Relaxed point defects in C5H8O4 (P21/c)

Each is one defect in a periodic cell, named by the atoms that it adds and removes. Nearby atoms may have rearranged, and its site needn't be the most stable one. Unless it was free, the lattice is the bulk crystal's, which may come from another functional.

N in place of one C atom (C39H64NO32, atomic moments summing to 0.8 μB), loosely relaxed in HSE06:
136
Lattice="0 8.6978 0 -0.8802 0 8.8146 16.1358 0 -0.1287" pbc="T T T"
H 8.952 0.997 0.013
H 8.84 5.437 -0.004
O 1.558 1.957 0.152
O 11.476 1.702 0.29
C 12.787 1.667 0.34
C 2.82 1.797 0.285
C 12.7 5.995 0.311
O 11.387 6.063 0.257
O 1.473 6.054 0.51
C 2.787 5.962 0.566
H 10.861 4.131 0.742
H 10.993 8.486 0.887
O 13.463 0.947 1.039
O 3.436 1.03 1.008
C 9.299 1.129 1.038
O 13.343 5.222 0.976
H 15.826 5.344 0.996
C 9.212 5.512 1.017
H 1.014 4.132 1.136
C 10.664 5.143 1.1
C 10.76 0.814 1.173
H 15.802 1.016 1.223
H 9.092 2.155 1.346
O 3.414 5.202 1.26
C 0.736 5.162 1.354
H 9.052 6.532 1.371
H 8.63 4.837 1.645
H 1.062 0.006 1.678
H 8.726 0.458 1.682
N 0.607 0.907 1.707
H 14.619 3.29 2
H 14.64 7.479 1.952
H 4.665 7.678 2.03
H 4.548 2.968 2.117
H 11.049 5.233 2.112
H 11.116 0.989 2.184
H 0.943 1.546 2.415
H 0.951 5.392 2.396
H 6.978 2.626 2.504
H 7.034 7.038 2.523
H 6.543 4.324 2.745
H 6.707 0.012 3.003
C 14.839 3.052 3.038
C 14.88 7.267 2.99
C 5.002 7.403 3.027
C 4.963 2.924 3.118
O 12.158 3.089 3.149
C 6.413 3.313 3.137
O 12.209 7.372 3.088
O 2.328 7.59 3.095
H 14.561 2.021 3.246
H 14.595 6.244 3.224
H 4.735 6.365 3.219
C 6.467 7.666 3.213
H -0.204 7.439 3.323
O 2.271 2.979 3.353
H -0.252 3.238 3.399
H 4.791 1.925 3.521
C 12.793 3.85 3.835
C 12.857 8.118 3.778
O 14.171 8.178 3.839
O 4.255 3.867 3.95
O 14.106 3.936 3.893
C 2.986 8.23 3.882
C 2.944 3.787 3.95
O 4.294 8.231 3.973
H 6.828 3.27 4.144
H 6.785 7.431 4.23
H 8.389 5.575 4.338
H 8.437 1.136 4.356
O 10.935 0.383 4.69
C 12.248 0.449 4.734
O 10.858 4.792 4.732
C 2.353 4.879 4.847
C 12.17 4.872 4.789
O 1.071 0.431 4.861
C 2.387 0.48 4.923
O 1.04 4.772 4.876
H 10.48 2.315 5.246
C 8.759 1.008 5.39
H 15.44 1.125 5.412
O 12.905 1.206 5.404
C 8.669 5.397 5.377
H 15.421 5.507 5.411
O 3.017 5.713 5.409
H 10.402 6.703 5.364
C 10.222 1.299 5.547
O 12.813 5.634 5.466
H 0.619 6.707 5.505
H 0.646 2.317 5.611
H 8.434 4.361 5.626
C 10.125 5.676 5.603
O 3.041 1.174 5.659
C 0.339 5.682 5.735
H 8.53 8.685 5.702
C 0.354 1.281 5.769
H 8.186 1.693 6.015
H 8.064 6.048 6.011
H 14.264 3.292 6.323
H 14.28 7.644 6.382
H 4.478 3.469 6.464
H 10.563 1.139 6.567
H 10.426 5.465 6.626
H 4.199 7.631 6.576
H 0.582 0.993 6.792
H 0.59 5.458 6.768
H 6.867 3.832 7.117
H 6.576 8.205 7.075
H 6.392 2.147 7.377
C 14.51 3.543 7.352
H 6.244 6.506 7.432
C 14.499 7.866 7.423
O 11.823 3.397 7.469
O 2.14 3.594 7.468
C 4.786 3.561 7.503
O 11.798 7.826 7.543
H 14.227 0.2 7.639
H 14.218 4.57 7.56
C 4.55 7.816 7.588
C 6.223 3.174 7.702
H -0.574 3.377 7.688
C 6.017 7.531 7.727
O 1.882 7.668 7.679
H 4.58 4.581 7.832
H -0.592 7.677 7.78
H 4.294 0.139 7.872
C 12.493 2.684 8.173
O 13.806 2.652 8.234
C 2.691 2.792 8.181
C 12.441 7.047 8.202
O 3.999 2.66 8.303
O 13.753 6.971 8.263
C 2.531 6.961 8.405
O 3.847 6.919 8.475
H 6.508 3.256 8.75
H 6.36 7.683 8.751

N in place of one C atom (C39H64NO32, charge -1), loosely relaxed in HSE06:
136
Lattice="0 8.6978 0 -0.8802 0 8.8146 16.1358 0 -0.1287" pbc="T T T"
H 8.777 1.051 0.021
O 1.756 1.909 0.023
H 8.801 5.471 -0.029
O 11.314 1.681 0.216
C 2.985 1.827 0.191
O 11.356 6.035 0.205
C 12.634 1.612 0.273
C 12.672 5.948 0.272
O 1.568 5.998 0.505
C 2.882 6.021 0.608
H 10.794 4.118 0.718
H 10.811 8.45 0.739
O 3.663 1.035 0.875
O 13.292 5.161 0.945
O 13.265 0.854 0.962
C 9.167 1.132 1.034
H 15.969 5.186 0.992
C 9.18 5.539 0.99
C 10.619 0.768 1.088
H 15.86 1.119 1.12
H 1.225 4.05 1.117
C 10.624 5.139 1.064
C 0.887 5.061 1.347
H 9.042 6.561 1.344
H 9.017 2.156 1.379
O 3.548 5.353 1.36
H 8.584 4.876 1.619
H 8.591 0.467 1.678
H 0.729 8.643 1.661
H 14.546 3.222 1.975
N 0.159 0.686 2.059
H 11.028 0.868 2.09
H 4.532 2.953 2.139
H 11.019 5.231 2.072
H 14.587 7.261 2.072
H 4.646 7.836 2.067
H 0.862 1.363 2.341
H 6.983 2.672 2.384
H 1.085 5.295 2.39
H 7.017 7.123 2.52
H 6.534 4.359 2.674
H 6.726 0.113 2.963
C 14.79 2.978 3.006
C 5.002 2.934 3.117
O 12.075 3.017 3.106
C 6.445 3.341 3.056
C 14.816 7.075 3.115
O 12.129 7.321 3.072
C 5.002 7.539 3.051
H 14.577 1.931 3.201
H 4.734 6.5 3.231
C 6.476 7.778 3.205
O 2.345 3.045 3.349
H -0.307 3.204 3.349
O 2.368 7.56 3.262
H 14.528 6.066 3.401
H -0.274 7.285 3.429
H 4.861 1.938 3.536
C 12.724 3.759 3.805
C 12.795 8.025 3.797
O 14.029 3.832 3.879
O 14.093 8.01 3.931
H 6.913 3.294 4.04
C 3.021 3.824 3.973
O 4.339 3.882 3.974
C 3.008 8.279 3.986
O 4.329 8.357 4.025
H 6.812 7.568 4.22
H 8.376 1.112 4.338
H 8.298 5.569 4.284
O 10.87 0.341 4.655
C 12.189 0.386 4.718
O 10.784 4.744 4.658
C 12.1 4.788 4.751
O 1.132 4.79 4.93
C 2.446 4.903 4.891
O 1.087 0.41 4.988
C 2.389 0.55 4.994
H 10.436 2.284 5.182
H 10.34 6.677 5.222
C 8.606 5.386 5.313
C 8.711 0.994 5.368
O 12.839 1.148 5.387
H 15.428 1.112 5.424
C 10.177 1.275 5.501
H 0.591 2.344 5.525
O 12.742 5.527 5.453
H 15.513 5.494 5.491
O 3.118 5.726 5.46
C 10.068 5.661 5.506
H 8.381 4.347 5.553
H 0.7 6.707 5.604
O 3.035 1.33 5.652
H 8.484 8.675 5.692
C 0.33 1.321 5.794
C 0.43 5.674 5.813
H 8.147 1.684 5.995
H 8.012 6.025 5.968
H 14.227 3.234 6.345
H 10.526 1.133 6.521
H 4.674 3.644 6.486
H 10.382 5.491 6.534
H 14.358 7.735 6.492
H 4.188 7.79 6.605
H 0.545 1.163 6.85
H 0.687 5.425 6.839
H 7.088 3.876 7.112
H 6.583 8.358 7.056
H 6.536 2.209 7.341
O 11.737 3.362 7.422
C 14.458 3.447 7.386
H 6.254 6.645 7.364
C 4.993 3.67 7.528
O 11.809 7.741 7.47
O 2.38 3.811 7.593
H 14.205 4.481 7.61
C 4.567 7.946 7.612
C 14.528 7.888 7.556
C 6.42 3.237 7.688
O 1.912 7.656 7.653
C 6.038 7.662 7.697
H 14.244 0.201 7.837
H -0.64 3.224 7.753
H 4.319 0.261 7.933
H 4.817 4.679 7.907
H -0.575 7.69 7.954
C 12.382 2.63 8.136
O 13.689 2.571 8.229
C 2.893 2.905 8.214
C 12.441 6.993 8.177
O 4.218 2.745 8.287
O 13.745 6.943 8.308
C 2.585 7.018 8.42
O 3.905 7.03 8.5
H 6.722 3.276 8.734
H 6.403 7.777 8.718

N in place of one O atom (C40H64NO31, charge -1), loosely relaxed in r2SCAN+rVV10:
136
Lattice="0 8.6978 0 -0.8802 0 8.8146 16.1358 0 -0.1287" pbc="T T T"
H 8.881 1.041 -0.004
H 8.871 5.365 0.001
O 11.429 1.763 0.23
O 11.415 6.101 0.234
C 12.755 1.678 0.269
C 12.741 6.022 0.279
O 1.422 1.712 0.508
O 1.455 5.994 0.473
C 2.776 1.642 0.566
C 2.785 5.991 0.567
H 10.946 4.165 0.813
H 10.958 8.527 0.805
O 13.388 0.896 0.948
H 15.82 0.916 1.036
C 9.255 1.173 1.013
O 13.384 5.25 0.959
H 15.862 5.202 1.034
C 9.243 5.509 1.018
C 10.719 0.849 1.118
H 1.115 4.048 1.117
C 10.709 5.185 1.125
H 1.059 8.452 1.146
O 3.355 0.822 1.263
H 9.062 2.205 1.319
O 3.449 5.327 1.328
H 9.055 6.544 1.318
C 0.746 0.777 1.368
C 0.789 5.063 1.355
H 8.687 0.511 1.674
H 8.675 4.85 1.681
H 14.748 3.165 1.916
H 14.744 7.52 1.917
H 4.579 3.117 2.017
H 11.106 1.005 2.125
H 11.094 5.343 2.133
H 4.558 7.54 2.084
H 0.977 0.996 2.412
H 1.039 5.306 2.388
H 6.966 2.602 2.464
H 6.965 6.994 2.548
H 6.616 4.299 2.837
H 6.595 8.692 2.913
C 14.97 2.942 2.96
C 4.945 2.969 3.035
O 12.256 3.055 3.04
C 14.965 7.294 2.959
O 12.252 7.408 3.036
C 6.418 3.265 3.138
C 4.929 7.348 3.089
H 14.667 1.921 3.195
H 14.664 6.273 3.193
C 6.398 7.657 3.209
O 2.269 3.04 3.344
H -0.117 3.114 3.321
O 2.241 7.416 3.327
H -0.122 7.47 3.322
H 4.69 1.959 3.362
H 4.684 6.323 3.375
C 12.918 3.803 3.733
C 12.91 8.156 3.733
O 14.237 3.868 3.808
O 14.229 8.217 3.808
O 4.272 3.911 3.925
C 2.954 3.827 3.964
C 2.912 8.185 3.982
O 4.236 8.25 3.997
H 6.782 3.122 4.16
H 6.751 7.511 4.234
H 8.443 1.166 4.406
H 8.451 5.522 4.4
O 10.975 0.418 4.649
C 12.3 0.494 4.687
O 10.984 4.765 4.652
C 12.31 4.84 4.686
O 1.017 0.467 4.942
C 2.347 0.532 4.943
O 1.058 4.79 4.914
C 2.386 4.874 4.923
H 10.519 2.356 5.231
H 10.529 6.702 5.234
C 8.806 1.026 5.428
O 12.948 1.267 5.361
C 8.81 5.378 5.422
O 12.955 5.618 5.358
C 10.274 1.337 5.541
H 15.44 1.283 5.52
H 15.455 5.543 5.496
C 10.279 5.684 5.541
O 3.029 1.293 5.589
H 0.705 2.424 5.609
O 3.055 5.659 5.557
H 0.69 6.712 5.636
H 8.603 4.348 5.723
H 8.607 8.692 5.73
C 0.369 1.411 5.833
C 0.38 5.684 5.828
H 8.237 1.69 6.086
H 8.243 6.042 6.081
H 14.354 3.322 6.331
H 14.302 7.672 6.315
H 10.654 1.175 6.549
H 4.143 3.378 6.544
H 10.655 5.518 6.55
H 4.079 7.848 6.606
H 0.64 5.398 6.848
H 0.636 1.174 6.863
H 6.551 3.94 6.924
H 6.499 8.324 7.01
H 6.225 2.231 7.301
O 11.856 3.464 7.438
C 14.577 3.546 7.374
H 6.113 6.624 7.374
O 11.821 7.802 7.439
C 14.533 7.9 7.356
H 14.242 0.227 7.589
C 6.013 3.265 7.599
C 4.508 3.505 7.571
H 14.278 4.57 7.603
C 4.474 7.993 7.61
H -0.509 3.364 7.746
H -0.555 7.717 7.713
O 1.8 7.724 7.681
C 5.942 7.661 7.681
O 1.781 3.493 7.83
H 4.291 4.554 7.83
H 4.246 0.315 7.952
C 12.503 2.708 8.136
C 12.476 7.053 8.136
O 13.819 2.632 8.218
O 13.795 6.984 8.212
C 2.476 7.023 8.407
N 3.841 2.592 8.465
C 2.538 2.69 8.463
O 3.796 7.049 8.494
H 6.404 3.398 8.615
H 6.329 7.795 8.695

N in place of one O atom (C40H64NO31, charge +1), loosely relaxed in r2SCAN+rVV10:
136
Lattice="0 8.6978 0 -0.8802 0 8.8146 16.1358 0 -0.1287" pbc="T T T"
H 8.906 1.015 0.002
H 8.894 5.348 0.007
C 12.751 1.671 0.304
O 11.434 1.751 0.27
C 12.738 6.01 0.298
O 11.422 6.092 0.269
C 2.767 1.641 0.531
O 1.441 1.682 0.454
C 2.774 5.983 0.534
O 1.452 6.052 0.48
H 10.954 4.154 0.849
H 10.962 8.512 0.85
O 13.416 0.905 0.975
H 15.811 0.96 1.009
C 9.256 1.159 1.028
O 13.401 5.24 0.965
H 15.822 5.284 0.984
C 9.246 5.496 1.031
H 1.048 4.101 1.099
C 10.719 0.835 1.159
O 3.427 5.217 1.213
C 10.709 5.174 1.159
H 1.031 8.465 1.164
O 3.42 0.923 1.259
H 9.063 2.194 1.324
C 0.738 5.12 1.334
H 9.053 6.532 1.324
C 0.729 0.797 1.355
H 8.681 0.499 1.685
H 8.674 4.838 1.692
H 14.708 3.241 1.863
H 14.729 7.524 1.865
H 4.597 3.172 2.115
H 4.591 7.518 2.073
H 11.091 1.003 2.169
H 11.083 5.342 2.168
H 0.972 1.07 2.384
H 0.97 5.344 2.376
H 7.005 6.982 2.547
H 7.005 2.667 2.596
C 14.942 2.992 2.898
C 14.966 7.273 2.898
H 6.633 8.677 2.917
H 6.63 4.364 2.954
O 12.276 7.428 3.044
H 14.63 1.968 3.108
C 4.97 3.011 3.126
O 12.253 3.051 3.082
H 14.64 6.257 3.124
C 4.969 7.328 3.076
H -0.139 3.149 3.248
H -0.115 7.416 3.245
C 6.434 7.641 3.208
C 6.434 3.33 3.254
O 2.227 7.51 3.321
H 4.728 1.992 3.438
O 2.278 3.047 3.352
H 4.718 6.308 3.379
C 12.91 3.825 3.747
C 12.956 8.161 3.729
O 14.233 3.902 3.775
O 14.277 8.203 3.777
C 2.939 3.838 3.997
O 4.255 3.931 4.011
C 2.964 8.218 3.984
O 4.273 8.245 3.99
H 6.784 7.488 4.233
H 6.787 3.187 4.279
H 8.526 1.169 4.405
H 8.461 5.509 4.421
O 11.055 0.437 4.682
C 12.366 0.498 4.704
O 10.988 4.776 4.688
C 12.306 4.86 4.706
C 2.379 0.535 4.939
O 1.009 4.8 4.911
C 2.329 4.884 4.944
N 1.059 0.401 5.153
H 15.292 1.089 5.288
H 10.574 2.371 5.267
H 10.52 6.711 5.267
C 8.871 1.022 5.432
O 13.05 1.252 5.374
C 8.812 5.369 5.447
O 12.97 5.636 5.365
H 15.378 5.565 5.42
H 0.425 2.39 5.478
H 0.606 6.75 5.532
O 3.035 1.31 5.64
C 10.332 1.351 5.574
O 2.989 5.665 5.598
C 10.274 5.692 5.576
C 0.202 1.344 5.708
H 8.619 4.334 5.746
H 8.678 8.683 5.726
C 0.295 5.73 5.768
H 8.291 1.679 6.089
H 8.238 6.03 6.103
H 14.264 3.319 6.292
H 14.295 7.641 6.31
H 4.151 3.351 6.52
H 4.164 7.717 6.543
H 10.698 1.176 6.584
H 10.647 5.524 6.586
H 0.182 1.168 6.804
H 0.53 5.503 6.808
H 6.561 3.857 7
H 6.578 8.193 7.01
C 14.507 3.558 7.327
C 14.515 7.887 7.349
H 6.185 2.162 7.363
H 6.189 6.497 7.364
O 11.82 3.446 7.453
C 4.524 3.517 7.53
O 11.821 7.804 7.469
H 14.198 0.211 7.566
H 14.202 4.58 7.553
C 4.543 7.863 7.555
C 5.987 3.197 7.658
H -0.574 3.394 7.669
O 1.824 3.378 7.65
C 6.005 7.532 7.668
H -0.569 7.728 7.713
H 4.279 4.536 7.838
O 1.852 7.837 7.777
H 4.306 0.18 7.885
C 12.478 2.7 8.148
O 13.802 2.638 8.202
C 12.471 7.042 8.154
O 13.794 6.97 8.209
C 2.492 2.65 8.36
O 3.81 2.601 8.42
O 3.826 6.932 8.425
C 2.508 7.034 8.41
H 6.338 3.342 8.683
H 6.365 7.667 8.691

N in place of one O atom (C40H64NO31, atomic moments summing to 0.7 μB), loosely relaxed in r2SCAN+rVV10:
136
Lattice="0 8.6978 0 -0.8802 0 8.8146 16.1358 0 -0.1287" pbc="T T T"
H 8.894 0.97 0.021
H 8.891 5.332 0.024
O 11.414 1.732 0.274
C 12.738 1.652 0.297
C 12.735 6.002 0.302
O 11.411 6.083 0.278
C 2.787 1.633 0.528
O 1.464 1.704 0.479
C 2.782 6.008 0.514
O 1.457 6.06 0.461
H 10.96 4.146 0.871
H 10.969 8.493 0.871
O 13.396 0.878 0.963
H 15.837 0.934 0.991
C 9.248 1.123 1.044
O 13.395 5.228 0.966
H 15.839 5.299 1.007
C 9.245 5.481 1.048
H 1.069 4.12 1.123
H 1.063 8.451 1.096
C 10.717 0.816 1.169
O 3.452 0.87 1.2
C 10.712 5.167 1.172
O 3.449 5.272 1.213
C 0.755 0.771 1.337
H 9.045 2.158 1.334
C 0.76 5.143 1.343
H 9.047 6.517 1.34
H 8.682 0.462 1.708
H 8.676 4.821 1.71
H 14.714 3.197 1.877
H 14.709 7.539 1.872
H 4.622 3.216 2.089
H 4.569 7.497 2.109
H 11.089 0.994 2.178
H 11.086 5.341 2.181
H 0.988 0.992 2.38
H 1.008 5.387 2.376
H 6.972 6.94 2.548
H 7.02 2.65 2.58
C 14.951 2.947 2.912
C 14.946 7.298 2.908
H 6.642 8.646 2.906
H 6.668 4.343 2.981
O 12.25 7.391 3.042
H 14.641 1.924 3.126
C 4.982 3.015 3.098
O 12.257 3.043 3.054
H 14.645 6.272 3.128
C 4.953 7.332 3.115
C 6.451 3.304 3.248
C 6.427 7.617 3.212
H -0.129 3.102 3.258
O 2.302 3.113 3.261
H -0.136 7.464 3.253
H 4.717 1.992 3.374
H 4.69 6.322 3.437
O 2.266 7.441 3.39
C 12.919 3.795 3.74
C 12.909 8.143 3.729
O 14.244 3.863 3.789
O 14.233 8.21 3.782
C 2.958 3.855 3.962
O 4.284 3.92 4.004
C 2.96 8.23 4.005
O 4.286 8.275 4.005
H 6.794 7.471 4.232
H 6.788 3.129 4.273
H 8.478 1.207 4.414
H 8.487 5.541 4.415
O 10.99 0.411 4.671
C 12.314 0.479 4.696
O 11 4.759 4.679
C 12.324 4.837 4.699
N 1.057 0.749 4.79
C 2.384 0.593 4.935
O 1.033 4.816 4.881
C 2.359 4.878 4.938
H 10.562 2.344 5.287
H 10.564 6.695 5.285
C 8.826 1.035 5.437
H 15.322 1.114 5.422
O 12.972 1.245 5.371
C 8.833 5.38 5.44
O 12.984 5.609 5.367
H 15.408 5.589 5.396
H 0.651 6.755 5.54
C 10.296 1.324 5.573
O 3.077 1.356 5.62
H 0.293 2.472 5.569
O 3.015 5.62 5.64
C 10.303 5.674 5.576
H 8.618 4.345 5.724
H 8.608 8.697 5.712
C 0.229 1.386 5.752
C 0.327 5.734 5.752
H 8.266 1.695 6.107
H 8.269 6.043 6.103
H 14.242 3.351 6.322
H 14.252 7.638 6.299
H 4.144 3.397 6.532
H 4.144 7.699 6.487
H 10.663 1.129 6.58
H 10.668 5.487 6.584
H 0.516 1.185 6.788
H 0.554 5.487 6.789
H 6.559 3.893 6.994
H 6.552 8.236 6.957
H 6.182 2.192 7.327
H 6.187 6.54 7.329
C 14.486 7.89 7.333
C 14.484 3.573 7.361
H 14.172 0.216 7.544
O 11.795 3.444 7.461
C 4.527 3.546 7.54
O 11.795 7.788 7.462
C 4.517 7.885 7.493
C 5.992 3.221 7.646
H 14.177 4.592 7.602
C 5.984 7.575 7.619
H -0.597 3.408 7.701
O 1.842 3.453 7.723
H -0.596 7.738 7.684
O 1.834 7.803 7.682
H 4.267 0.209 7.786
H 4.287 4.561 7.866
O 13.777 2.642 8.219
C 12.452 2.697 8.156
C 12.454 7.039 8.153
O 13.779 6.976 8.211
O 3.829 2.618 8.421
C 2.503 2.684 8.393
C 2.497 7.046 8.363
O 3.822 6.976 8.396
H 6.337 7.728 8.643
H 6.357 3.344 8.669
